Relaxed point defects in V4C3 (Cmmm)

Each is one defect in a periodic cell, named by the atoms that it adds and removes. Nearby atoms may have rearranged, and its site needn't be the most stable one. Unless it was free, the lattice is the bulk crystal's, which may come from another functional.

One interstitial C atom (C37V48), relaxed in r2SCAN with the lattice free:
85
Lattice="-5.7784 -8.2406 0 -5.7784 8.2406 0 5.7784 0 -8.7428" pbc="T T T"
V 0.005 -6.115 -7.301
C 0.021 -4.131 -7.28
V 0.005 -2.148 -7.301
V -2.888 -1.998 -7.288
V 2.891 -2.011 -7.305
C -2.888 -0.011 -7.302
C 2.891 -0.011 -7.302
V -2.888 1.99 -7.305
V 2.891 1.977 -7.288
V -0.002 2.126 -7.301
C -0.017 4.109 -7.28
V -0.002 6.093 -7.301
V -4.373 -4.131 -5.853
V -1.402 -4.131 -5.853
C -1.439 -6.195 -5.846
C -4.336 -2.067 -5.846
C -1.439 -2.067 -5.846
C 1.443 -2.067 -5.844
V -7.281 -0.011 -5.845
V -4.272 -0.011 -5.845
V -1.503 -0.011 -5.845
V 1.506 -0.011 -5.845
C -4.336 2.045 -5.844
C -1.439 2.045 -5.844
C 1.443 2.045 -5.846
V -4.373 4.109 -5.837
V -1.402 4.109 -5.837
C -1.439 6.173 -5.844
V -2.888 -6.251 -4.384
C -0.017 -4.131 -4.41
V -5.773 -2.148 -4.389
V -0.002 -2.148 -4.389
V -2.888 -2.011 -4.384
C -2.888 -0.011 -4.388
C 2.891 -0.011 -4.388
V -2.888 1.977 -4.402
V -5.78 2.126 -4.389
V 0.005 2.126 -4.389
C 0.021 4.109 -4.41
V -2.888 6.242 -4.402
C -4.332 -6.191 -2.934
V -4.378 -4.131 -2.943
V -1.397 -4.131 -2.943
C -7.206 -2.051 -2.939
C -4.332 -2.071 -2.934
C -1.443 -2.071 -2.934
V -7.287 -0.015 -2.92
V -4.267 -0.007 -2.92
V -1.508 -0.007 -2.92
V 1.512 -0.015 -2.92
C -7.222 2.05 -2.934
C -4.348 2.029 -2.939
C -1.427 2.029 -2.939
V -4.356 4.109 -2.886
V -1.419 4.109 -2.886
C -4.348 6.189 -2.939
V -5.752 -6.138 -1.474
C -5.757 -4.131 -1.474
V -8.666 -2.085 -1.474
V -5.752 -2.124 -1.474
V -2.888 -2.014 -1.474
C -8.666 0.001 -1.474
C -2.888 -0.023 -1.474
V -8.666 1.992 -1.474
V -5.801 2.102 -1.474
V -2.888 2.064 -1.474
C -5.797 4.109 -1.474
C -2.888 4.109 -1.474
V -5.801 6.117 -1.474
V -7.198 -4.131 -0.061
V -4.356 4.109 -0.061
C -4.332 -6.191 -0.013
V -4.378 -4.131 -0.004
C -7.206 -2.051 -0.008
C -4.332 -2.071 -0.013
C -1.443 -2.071 -0.013
V -10.045 -0.015 -0.027
V -7.287 -0.015 -0.027
V -4.267 -0.007 -0.027
V -1.508 -0.007 -0.027
C -7.222 2.05 -0.013
C -4.348 2.029 -0.008
C -1.427 2.029 -0.008
V -7.175 4.109 -0.004
C -4.348 6.189 -0.008
